Relaxed structures from a DFT study of gaseous MoH(CO)2; name: dicarbonylhydridomolybdenum

They can include metastable forms and fragments. An ion may have rearranged or come apart. Learned potentials proposed many of the starting structures.

The neutral form of MoH(CO)2 (2 C, 1 H, 1 Mo and 2 O atoms, doublet), relaxed in ωB97X-D3(BJ):
6
pbc="F F F"
Mo -0.813 0.566 -0.896
H 0.088 -0.471 -1.87
C 0.73 0.992 0.141
O 1.664 1.173 0.792
C -0.86 -0.739 0.494
O -0.809 -1.521 1.34

The cation of MoH(CO)2 (2 C, 1 H, 1 Mo and 2 O atoms, charge +1, triplet), relaxed in ωB97X-D3(BJ):
6
pbc="F F F"
Mo -0.982 0.545 -0.769
H 0.48 0.169 -1.441
C 0.325 1.25 0.57
O 1.099 1.603 1.308
C -0.599 -1.277 -0.039
O -0.323 -2.29 0.37

The anion of MoH(CO)2 (2 C, 1 H, 1 Mo and 2 O atoms, charge -1, triplet), relaxed in ωB97X-D3(BJ):
6
pbc="F F F"
Mo -0.024 -0.164 -1.038
H -0.064 -0.483 -2.926
C 0.706 0.927 0.354
O 1.136 1.573 1.237
C -0.686 -0.757 0.656
O -1.068 -1.094 1.715
